Relaxed point defects in Bi3Ga5O12 (Ia-3d)

Each is one defect in a periodic cell, named by the atoms that it adds and removes. Nearby atoms may have rearranged, and its site needn't be the most stable one. Unless it was free, the lattice is the bulk crystal's, which may come from another functional.

One interstitial Ni atom (Bi12Ga20NiO48, charge +2, atomic moments summing to 1.9 μB), loosely relaxed in r2SCAN:
81
Lattice="6.267 6.267 -6.267 6.267 6.267 6.267 6.267 -6.267 -6.267" pbc="T T T"
Ga 12.525 0.004 -12.511
O 12.042 0.414 -10.618
Ni 11.257 2.03 -10.02
Ga 10.94 -0.36 -9.269
O 13.833 2.538 -9.035
O 9.912 1.181 -8.813
Ga 12.556 3.152 -7.825
O 8.69 3.537 -7.517
O 8.158 -0.364 -6.934
O 11.938 1.839 -6.666
O 6.931 -4.372 -6.59
O 13.182 4.421 -6.643
Ga 9.499 -1.511 -6.359
Bi 15.66 4.691 -6.254
Ga 12.531 6.247 -6.256
Bi 9.421 1.578 -6.218
Ga 9.382 4.706 -6.245
O 6.945 1.871 -5.881
O 10.723 -0.358 -5.611
O 8.121 5.907 -5.586
O 14.37 6.63 -5.606
O 8.841 -2.63 -4.992
O 14.98 2.692 -4.984
O 10.045 3.524 -4.984
Bi 6.701 -2.767 -4.858
Ga 6.276 3.131 -4.685
Bi 12.555 3.108 -4.709
O 6.751 -0.587 -4.441
O 12.914 0.674 -4.391
O 12.156 5.627 -4.395
O 9.018 1.304 -3.805
O 15.984 4.862 -3.812
O 9.785 7.566 -3.795
O 4.994 2.43 -3.526
O 7.554 3.808 -3.515
O 13.772 8.727 -3.477
Bi 4.696 0.072 -3.172
Bi 14.078 6.264 -3.161
Ga 7.877 0.041 -3.074
Bi 10.98 0.01 -3.108
Ga 9.412 3.144 -3.132
Bi 7.853 6.227 -3.145
Ga 10.962 6.283 -3.135
Ga 9.444 9.396 -3.071
O 4.901 -2.559 -2.711
O 11.234 2.466 -2.734
O 13.803 3.748 -2.745
O 2.789 1.258 -2.452
O 9.777 5.004 -2.481
O 9.02 -1.273 -2.445
O 12.151 6.941 -1.869
O 6.644 0.645 -1.841
O 5.946 5.503 -1.779
Ga 12.523 3.098 -1.583
Bi 6.322 3.099 -1.535
Bi 12.485 9.408 -1.522
O 8.74 2.748 -1.282
O 3.827 3.523 -1.314
O 10.069 8.992 -1.255
O 4.396 -0.373 -0.635
O 10.674 0.395 -0.618
O 8.153 6.602 -0.63
O 11.99 4.451 -0.395
Ga 12.551 6.346 -0.054
Bi 3.219 1.526 0.007
Ga 9.358 1.549 -0.01
Bi 9.373 4.705 0.022
Ga 6.302 6.264 0.034
Ga 9.409 7.812 0.016
O 5.606 1.842 0.409
O 6.966 4.392 0.431
O 11.88 10.662 0.391
O 10.712 6.647 0.666
O 9.894 2.721 1.342
Ga 6.247 3.131 1.591
O 8.974 5.049 2.471
O 4.974 3.803 2.759
Ga 9.367 9.342 3.133
Ga 9.191 3.288 3.191
Ga 7.811 6.309 3.166
O 6.643 5.658 4.446

One interstitial Ni atom (Bi12Ga20NiO48, charge +4, atomic moments summing to 1.9 μB), loosely relaxed in r2SCAN:
81
Lattice="6.267 6.267 -6.267 6.267 6.267 6.267 6.267 -6.267 -6.267" pbc="T T T"
O 12.002 0.488 -10.64
Ni 11.302 2.085 -10.023
Ga 10.954 -0.365 -9.295
O 13.809 2.584 -9.061
O 10.012 1.244 -8.897
Ga 12.553 3.166 -7.815
O 8.685 3.533 -7.519
O 8.164 -0.352 -6.939
O 6.942 -4.341 -6.575
O 11.963 1.875 -6.613
O 13.158 4.405 -6.591
Ga 9.499 -1.505 -6.366
Ga 6.26 -6.253 -6.256
Ga 9.378 4.706 -6.251
Ga 12.532 6.257 -6.253
Bi 9.365 1.579 -6.154
Bi 15.701 4.706 -6.24
O 6.952 1.862 -5.859
O 10.723 -0.353 -5.61
O 8.114 5.911 -5.584
O 14.371 6.636 -5.604
O 8.809 -2.623 -4.995
O 14.95 2.698 -4.983
O 10.068 3.527 -4.982
Bi 6.714 -2.789 -4.866
Ga 6.277 3.138 -4.683
Bi 12.572 3.087 -4.707
O 6.748 -0.651 -4.43
O 12.912 0.715 -4.392
O 12.18 5.628 -4.377
O 9.008 1.306 -3.809
O 15.979 4.865 -3.81
O 9.781 7.575 -3.782
O 4.998 2.437 -3.517
O 7.55 3.809 -3.502
O 13.759 8.726 -3.476
Bi 4.687 0.104 -3.185
Bi 14.071 6.306 -3.197
Ga 7.873 0.032 -3.069
Bi 10.974 -0.027 -3.114
Ga 9.41 3.152 -3.13
Bi 7.877 6.215 -3.147
Ga 10.964 6.292 -3.127
Ga 9.446 9.399 -3.057
O 11.259 2.497 -2.781
O 13.778 3.738 -2.793
O 4.89 -2.588 -2.735
O 2.792 1.269 -2.455
O 9.768 5.015 -2.492
O 9.025 -1.272 -2.434
O 12.165 6.935 -1.868
O 6.642 0.65 -1.84
O 5.941 5.501 -1.785
Ga 12.523 3.105 -1.586
Bi 6.327 3.104 -1.535
Bi 12.489 9.41 -1.516
O 8.737 2.752 -1.286
O 3.828 3.522 -1.315
O 10.066 9.002 -1.245
O 4.401 -0.376 -0.628
O 10.682 0.411 -0.634
O 8.143 6.611 -0.635
O 12.022 4.43 -0.359
Ga 12.553 6.343 -0.053
Bi 3.235 1.517 0.004
Ga 9.362 1.556 -0.007
Bi 9.348 4.714 0.042
Ga 6.296 6.265 0.033
Ga 9.402 7.815 0.016
O 5.614 1.855 0.395
O 6.963 4.392 0.421
O 11.88 10.681 0.407
O 10.715 6.654 0.672
O 9.902 2.735 1.343
Ga 6.24 3.138 1.591
O 8.961 5.063 2.461
O 4.971 3.81 2.762
Ga 9.372 9.35 3.132
Ga 9.165 3.305 3.181
Ga 7.806 6.328 3.167
O 6.639 5.669 4.44

One interstitial Ni atom (Bi12Ga20NiO48), loosely relaxed in r2SCAN:
81
Lattice="6.267 6.267 -6.267 6.267 6.267 6.267 6.267 -6.267 -6.267" pbc="T T T"
Ga 12.522 0.021 -12.509
O 12.054 0.489 -10.645
Ni 11.385 2.118 -9.895
Ga 10.941 -0.193 -9.275
O 14.017 2.549 -9.007
O 9.749 1.182 -8.688
Ga 12.552 3.023 -7.925
O 8.696 3.539 -7.528
O 8.118 -0.429 -6.887
O 13.161 4.352 -6.704
O 6.905 -4.389 -6.627
O 11.895 1.835 -6.631
Ga 9.499 -1.542 -6.318
Bi 9.408 1.567 -6.254
Ga 9.372 4.711 -6.252
Bi 15.671 4.682 -6.266
Ga 12.529 6.208 -6.277
O 6.916 1.859 -5.882
O 10.712 -0.345 -5.617
O 8.116 5.912 -5.586
O 14.365 6.594 -5.628
O 9.077 -2.738 -4.975
O 15 2.728 -4.986
O 10.041 3.52 -4.999
Bi 6.73 -2.85 -4.859
Bi 12.54 3.127 -4.751
Ga 6.254 3.131 -4.694
O 6.665 -0.529 -4.389
O 12.931 0.671 -4.399
O 12.142 5.574 -4.426
O 9.017 1.297 -3.784
O 16.016 4.919 -3.783
O 9.849 7.535 -3.79
O 4.983 2.447 -3.527
O 7.529 3.792 -3.521
O 13.769 8.698 -3.477
Bi 4.695 0.024 -3.157
Ga 9.386 3.15 -3.152
Ga 7.86 0.036 -3.078
Bi 10.98 0.044 -3.103
Ga 10.977 6.227 -3.136
Bi 14.078 6.224 -3.111
Bi 7.843 6.331 -3.124
Ga 9.543 9.407 -3.087
O 4.871 -2.476 -2.693
O 11.226 2.482 -2.747
O 13.804 3.765 -2.724
O 9.058 -1.244 -2.458
O 2.764 1.278 -2.463
O 9.748 4.992 -2.51
O 12.146 6.898 -1.852
O 6.642 0.638 -1.828
O 5.921 5.528 -1.788
Bi 6.304 3.125 -1.56
Ga 12.496 3.129 -1.576
Bi 12.532 9.42 -1.525
O 8.727 2.738 -1.31
O 3.827 3.524 -1.318
O 10.131 8.997 -1.238
O 8.114 6.672 -0.657
O 4.403 -0.392 -0.635
O 10.664 0.401 -0.639
O 11.826 4.439 -0.411
Ga 9.338 1.546 -0.017
Bi 3.246 1.556 0.029
Bi 9.396 4.659 0.012
Ga 6.298 6.262 0.036
Ga 12.519 6.303 -0.015
Ga 9.405 7.82 0.01
O 5.615 1.83 0.411
O 6.928 4.391 0.412
O 11.876 10.682 0.394
O 10.683 6.65 0.683
O 9.809 2.769 1.271
Ga 6.266 3.117 1.585
O 8.957 5.025 2.475
O 5.062 3.828 2.803
Ga 9.378 9.363 3.138
Ga 9.231 3.223 3.15
Ga 7.816 6.304 3.167
O 6.65 5.657 4.452

One interstitial Ni atom (Bi12Ga20NiO48, charge +1, atomic moments summing to 1 μB), loosely relaxed in r2SCAN:
81
Lattice="6.267 6.267 -6.267 6.267 6.267 6.267 6.267 -6.267 -6.267" pbc="T T T"
Ga 12.528 0.006 -12.522
O 12.06 0.419 -10.643
Ni 11.382 2.079 -10.071
Ga 10.919 -0.247 -9.276
O 13.852 2.519 -9.042
O 9.793 1.189 -8.716
Ga 12.564 3.142 -7.843
O 8.715 3.536 -7.522
O 8.13 -0.416 -6.893
O 11.919 1.845 -6.675
O 13.191 4.412 -6.651
O 6.919 -4.38 -6.613
Ga 9.509 -1.535 -6.329
Bi 9.41 1.57 -6.252
Bi 15.667 4.69 -6.254
Ga 9.389 4.705 -6.241
Ga 12.53 6.245 -6.248
O 6.934 1.875 -5.891
O 10.722 -0.347 -5.616
O 8.121 5.901 -5.588
O 14.372 6.623 -5.599
O 9.011 -2.719 -4.982
O 14.987 2.718 -4.986
O 10.047 3.518 -4.983
Bi 6.755 -2.755 -4.9
Ga 6.265 3.13 -4.692
Bi 12.54 3.121 -4.711
O 6.679 -0.495 -4.407
O 12.924 0.671 -4.398
O 12.138 5.597 -4.403
O 9.025 1.297 -3.776
O 15.99 4.898 -3.793
O 9.796 7.537 -3.774
O 4.988 2.441 -3.527
O 7.542 3.793 -3.514
O 13.779 8.715 -3.482
Bi 4.701 0.056 -3.159
Bi 10.973 0.014 -3.115
Ga 7.859 0.052 -3.07
Ga 9.4 3.136 -3.134
Bi 7.852 6.236 -3.142
Ga 10.965 6.251 -3.123
Bi 14.069 6.25 -3.128
Ga 9.473 9.39 -3.085
O 4.931 -2.543 -2.735
O 11.234 2.467 -2.743
O 13.798 3.752 -2.739
O 9.013 -1.274 -2.464
O 2.769 1.267 -2.462
O 9.765 4.986 -2.479
O 12.14 6.934 -1.856
O 6.642 0.654 -1.817
O 5.916 5.534 -1.79
Ga 12.503 3.117 -1.578
Bi 6.304 3.113 -1.543
Bi 12.511 9.418 -1.527
O 8.739 2.743 -1.278
O 3.825 3.52 -1.318
O 10.068 8.997 -1.257
O 4.409 -0.392 -0.635
O 10.672 0.395 -0.636
O 8.135 6.624 -0.646
O 11.873 4.46 -0.427
Bi 3.224 1.545 0.017
Ga 9.359 1.545 -0.004
Bi 9.394 4.689 0.022
Ga 6.3 6.266 0.029
Ga 12.527 6.339 -0.031
Ga 9.393 7.82 0.012
O 5.603 1.841 0.419
O 6.938 4.393 0.421
O 11.873 10.666 0.385
O 10.683 6.654 0.67
O 9.906 2.717 1.329
Ga 6.254 3.13 1.594
O 8.98 5.017 2.483
O 5.017 3.809 2.795
Ga 9.372 9.353 3.134
Ga 9.241 3.222 3.179
Ga 7.82 6.293 3.158
O 6.652 5.649 4.443

One interstitial Ni atom (Bi12Ga20NiO48, charge +3, atomic moments summing to 1 μB), loosely relaxed in r2SCAN:
81
Lattice="6.267 6.267 -6.267 6.267 6.267 6.267 6.267 -6.267 -6.267" pbc="T T T"
Ga 12.522 0.006 -12.518
O 12.001 0.479 -10.634
Ni 11.304 2.076 -10.016
Ga 10.95 -0.37 -9.288
O 13.81 2.577 -9.071
O 10.004 1.234 -8.898
Ga 12.556 3.156 -7.814
O 8.684 3.533 -7.524
O 8.161 -0.351 -6.935
O 11.942 1.842 -6.665
O 6.933 -4.347 -6.565
O 13.182 4.423 -6.644
Ga 9.492 -1.509 -6.372
Bi 15.665 4.691 -6.251
Ga 12.536 6.245 -6.262
Bi 9.407 1.581 -6.173
Ga 9.367 4.702 -6.246
O 6.947 1.859 -5.862
O 10.718 -0.364 -5.612
O 8.109 5.911 -5.582
O 14.373 6.631 -5.606
O 8.804 -2.625 -4.998
O 14.975 2.687 -4.978
O 10.031 3.521 -4.979
Bi 6.709 -2.801 -4.866
Ga 6.279 3.132 -4.68
Bi 12.564 3.088 -4.709
O 6.75 -0.66 -4.429
O 12.911 0.678 -4.396
O 12.179 5.644 -4.379
O 9.005 1.296 -3.809
O 15.984 4.859 -3.812
O 9.778 7.57 -3.788
O 4.99 2.424 -3.53
O 7.556 3.812 -3.509
O 13.759 8.722 -3.475
Bi 4.691 0.108 -3.19
Bi 14.064 6.263 -3.182
Ga 7.876 0.02 -3.069
Bi 10.981 0.001 -3.106
Ga 9.412 3.138 -3.121
Bi 7.869 6.2 -3.147
Ga 10.961 6.291 -3.131
Ga 9.447 9.396 -3.062
O 4.888 -2.596 -2.739
O 11.233 2.467 -2.727
O 13.802 3.761 -2.743
O 2.79 1.258 -2.453
O 9.77 5.012 -2.486
O 9.03 -1.28 -2.438
O 6.639 0.642 -1.852
O 12.16 6.925 -1.865
O 5.946 5.498 -1.79
Ga 12.524 3.102 -1.587
Bi 6.325 3.096 -1.533
Bi 12.486 9.404 -1.517
O 8.739 2.748 -1.275
O 3.828 3.517 -1.311
O 10.065 8.986 -1.252
O 4.394 -0.382 -0.624
O 10.679 0.395 -0.625
O 8.151 6.602 -0.636
O 12.023 4.426 -0.349
Bi 3.246 1.516 0.009
Ga 9.367 1.547 -0.006
Bi 9.339 4.704 0.041
Ga 6.293 6.265 0.027
Ga 12.559 6.339 -0.05
Ga 9.409 7.809 0.023
O 5.604 1.837 0.408
O 6.968 4.393 0.432
O 11.888 10.673 0.405
O 10.72 6.645 0.672
O 9.906 2.725 1.347
Ga 6.239 3.13 1.589
O 8.967 5.054 2.46
O 4.97 3.798 2.76
Ga 9.363 9.347 3.137
Ga 9.165 3.296 3.177
Ga 7.807 6.315 3.161
O 6.645 5.665 4.446

One interstitial Mg atom (Bi12Ga20MgO48, charge +2), loosely relaxed in r2SCAN:
81
Lattice="6.267 6.267 -6.267 6.267 6.267 6.267 6.267 -6.267 -6.267" pbc="T T T"
Ga 12.489 0.005 -12.481
O 12.045 0.27 -10.522
Mg 11.04 1.745 -9.895
Ga 10.866 -0.725 -9.032
O 13.833 2.501 -9.044
O 9.917 0.855 -8.614
O 10.179 -2.317 -7.832
Ga 12.563 3.135 -7.834
O 8.726 3.554 -7.57
O 8.107 -0.343 -6.901
O 11.954 1.825 -6.663
O 13.14 4.433 -6.673
O 6.878 -4.382 -6.555
Ga 9.453 -1.494 -6.343
Bi 9.459 1.549 -6.309
Ga 9.398 4.693 -6.273
Bi 15.634 4.723 -6.29
Ga 12.51 6.258 -6.267
O 6.928 1.895 -5.912
O 10.721 -0.354 -5.625
O 8.156 5.948 -5.642
O 14.347 6.636 -5.637
O 8.786 -2.631 -5.033
O 14.935 2.684 -5.03
O 10.066 3.541 -5
Bi 6.607 -2.755 -4.811
Ga 6.287 3.15 -4.71
Bi 12.508 3.142 -4.718
O 6.712 -0.561 -4.439
O 12.891 0.685 -4.381
O 12.131 5.626 -4.422
O 15.934 4.867 -3.978
O 9.824 7.594 -3.892
O 9.022 1.314 -3.81
O 4.974 2.458 -3.573
O 7.564 3.825 -3.544
O 13.824 8.749 -3.493
Bi 4.704 0.204 -3.213
Ga 9.42 3.148 -3.168
Ga 15.579 3.105 -3.219
Ga 10.941 6.282 -3.16
Bi 10.973 0.015 -3.127
Ga 7.876 0.055 -3.103
Bi 7.773 6.235 -3.147
Bi 14.079 6.258 -3.148
Ga 9.44 9.401 -3.117
O 4.896 -2.745 -2.754
O 11.232 2.465 -2.733
O 13.783 3.764 -2.736
O 8.995 -1.284 -2.504
O 2.787 1.341 -2.46
O 9.806 4.986 -2.451
O 6.65 0.67 -1.859
O 12.128 6.953 -1.892
O 6.116 5.514 -1.755
Ga 12.512 3.094 -1.565
Bi 6.419 3.078 -1.497
Bi 12.468 9.404 -1.538
O 8.731 2.754 -1.298
O 10.088 8.98 -1.313
O 4.375 -0.335 -0.63
O 10.646 0.398 -0.59
O 8.189 6.596 -0.61
O 11.968 4.463 -0.401
Bi 9.433 4.747 -0.053
Ga 12.547 6.365 -0.068
Ga 9.336 1.571 -0.002
Ga 9.418 7.844 -0.02
Bi 3.172 1.487 0.07
Ga 6.337 6.255 0.065
O 11.885 10.657 0.346
O 5.62 1.869 0.384
O 6.998 4.374 0.439
O 10.721 6.683 0.647
O 9.922 2.67 1.378
Ga 6.259 3.128 1.596
O 8.985 5.17 2.433
O 4.973 3.818 2.728
Ga 9.17 3.463 3.116
Ga 7.8 6.382 3.189
O 6.642 5.695 4.447

One interstitial Mg atom (Bi12Ga20MgO48), loosely relaxed in r2SCAN:
81
Lattice="6.267 6.267 -6.267 6.267 6.267 6.267 6.267 -6.267 -6.267" pbc="T T T"
O 12.139 0.658 -10.706
Ga 10.917 -0.182 -9.585
O 11.237 3.518 -8.968
O 13.746 2.56 -8.906
O 9.918 1.218 -8.816
Mg 11.909 1.784 -8.316
O 12.12 -0.347 -8.171
O 8.758 3.471 -7.552
O 8.11 -0.41 -6.99
O 6.914 -4.401 -6.689
O 13.205 4.472 -6.495
O 11.768 1.748 -6.427
Ga 9.359 -1.597 -6.293
Ga 9.432 4.675 -6.311
Bi 15.703 4.679 -6.262
Bi 9.355 1.522 -6.135
O 6.906 1.881 -5.908
O 10.647 -0.489 -5.565
O 8.135 5.858 -5.646
O 14.416 6.684 -5.602
O 8.712 -2.766 -4.983
O 14.973 2.693 -4.999
O 10.003 3.499 -4.986
Bi 6.295 -3.052 -4.823
Bi 12.538 3.07 -4.82
Ga 6.253 3.118 -4.709
O 6.663 -0.573 -4.618
O 12.98 0.607 -4.381
O 12.156 5.692 -4.379
O 16.004 4.858 -3.868
O 8.944 1.224 -3.756
O 9.747 7.541 -3.788
O 4.979 2.436 -3.532
O 7.54 3.785 -3.535
O 13.825 8.736 -3.501
Bi 4.736 0.06 -3.222
Bi 7.871 6.143 -3.202
Ga 15.667 9.362 -3.15
Ga 7.736 -0.104 -3.092
Bi 10.951 -0.011 -3.123
Ga 9.399 3.096 -3.131
Bi 14.074 6.215 -3.108
Ga 10.948 6.29 -3.133
Ga 9.399 9.366 -3.118
O 11.2 2.436 -2.749
O 13.821 3.788 -2.745
O 9.164 -1.282 -2.473
O 2.772 1.234 -2.468
O 9.78 4.983 -2.513
Ga 6.655 -2.01 -2.057
O 12.151 6.942 -1.881
O 6.679 0.913 -1.788
Ga 12.504 3.115 -1.644
Bi 12.562 9.427 -1.572
Bi 6.285 3.076 -1.549
O 8.736 2.774 -1.285
O 3.757 3.496 -1.305
O 10.051 8.984 -1.277
O 10.689 0.383 -0.653
O 8.074 6.617 -0.673
O 4.449 -0.383 -0.641
O 11.855 4.406 -0.465
Ga 12.504 6.299 -0.082
Ga 12.542 0.014 -0.017
Bi 3.135 1.551 -0.013
Ga 9.411 1.574 -0.026
Bi 9.378 4.694 0.009
Ga 9.336 7.808 -0.039
Ga 6.283 0.077 0.067
Ga 6.248 6.211 0.1
O 5.592 1.897 0.403
O 6.944 4.408 0.42
O 11.866 10.704 0.429
O 10.651 6.663 0.619
O 10.05 2.77 1.241
Ga 6.278 3.14 1.593
O 9.065 4.966 2.496
O 4.997 3.742 2.764
Ga 9.348 9.33 3.13
Ga 7.859 6.211 3.155
O 6.673 5.584 4.438

One interstitial Mg atom (Bi12Ga20MgO48, charge +1, atomic moments summing to 0.8 μB), loosely relaxed in r2SCAN:
81
Lattice="6.267 6.267 -6.267 6.267 6.267 6.267 6.267 -6.267 -6.267" pbc="T T T"
O 12.147 0.656 -10.704
Ga 10.92 -0.17 -9.572
O 13.754 2.51 -8.923
O 9.95 1.258 -8.799
Mg 11.908 1.812 -8.323
Ga 13.07 4.193 -8.325
O 12.131 -0.365 -8.171
O 8.764 3.498 -7.572
O 8.112 -0.395 -6.943
O 6.902 -4.421 -6.697
O 13.212 4.494 -6.522
O 11.787 1.755 -6.438
Ga 9.363 -1.602 -6.281
Ga 9.445 4.683 -6.315
Bi 9.384 1.541 -6.183
Bi 15.705 4.683 -6.209
O 6.906 1.862 -5.885
O 8.133 5.855 -5.652
O 10.639 -0.466 -5.568
O 14.414 6.681 -5.584
O 8.713 -2.785 -4.991
O 14.979 2.694 -4.994
O 10.051 3.533 -4.989
Bi 6.245 -3.109 -4.852
Bi 12.518 3.097 -4.841
Ga 6.253 3.114 -4.697
O 6.654 -0.593 -4.516
O 12.172 5.682 -4.37
O 12.894 0.572 -4.334
O 16.005 4.877 -3.863
O 9.005 1.299 -3.818
O 9.763 7.524 -3.811
O 4.977 2.431 -3.523
O 7.548 3.793 -3.534
O 13.81 8.743 -3.501
Bi 4.7 0.053 -3.198
Ga 7.787 0.08 -3.188
Bi 7.867 6.116 -3.22
Bi 10.991 -0.015 -3.118
Ga 9.426 3.126 -3.138
Bi 14.046 6.22 -3.106
Ga 10.956 6.285 -3.125
Ga 9.394 9.343 -3.148
O 11.226 2.416 -2.757
O 5.025 -2.671 -2.716
O 13.829 3.805 -2.74
O 8.863 -1.324 -2.472
O 2.753 1.236 -2.477
O 9.794 4.978 -2.494
O 12.151 6.932 -1.863
O 6.686 0.808 -1.829
Ga 12.52 3.117 -1.643
Bi 12.545 9.398 -1.556
Bi 6.286 3.053 -1.54
O 8.734 2.75 -1.299
O 3.782 3.511 -1.308
O 10.038 8.993 -1.297
O 4.451 -0.363 -0.641
O 10.677 0.366 -0.641
O 8.082 6.606 -0.634
O 11.877 4.403 -0.445
Bi 3.132 1.55 -0.013
Ga 9.404 1.572 -0.021
Bi 9.37 4.707 0.002
Ga 12.516 6.282 -0.044
Ga 9.351 7.816 -0.036
Ga 6.282 0.067 0.067
Ga 6.239 6.215 0.092
O 5.61 1.891 0.39
O 6.912 4.399 0.398
O 11.864 10.694 0.435
O 10.657 6.649 0.627
O 10.066 2.757 1.252
Ga 6.258 3.144 1.599
O 9.043 4.969 2.479
O 4.964 3.767 2.769
Ga 9.399 3.111 3.111
Ga 9.354 9.337 3.133
Ga 7.844 6.207 3.165
O 6.639 5.577 4.426
Ga 6.271 6.26 6.247
